Relaxed crystal structures

CaFeP2O7 (P-1), relaxed in r2SCAN+U:
{"group": "P-1", "cell": {"a": 6.505, "b": 6.561, "c": 6.508, "alpha": 87.37, "beta": 67.38, "gamma": 82.38}, "sites": [["Ca", "2i", 0.2363, 0.1187, 0.2945], ["Fe", "2i", 0.3962, 0.3545, 0.7244], ["P", "2i", 0.1361, 0.6252, 0.1779], ["P", "2i", 0.2705, 0.859, 0.7613], ["O", "2i", 0.1028, 0.3737, 0.6518], ["O", "2i", 0.1009, 0.7671, 0.9815], ["O", "2i", 0.1255, 0.9429, 0.637], ["O", "2i", 0.2422, 0.4137, 0.0759], ["O", "2i", 0.2919, 0.7293, 0.2503], ["O", "2i", 0.3812, 0.0227, 0.8266], ["O", "2i", 0.4527, 0.6822, 0.6406]]}
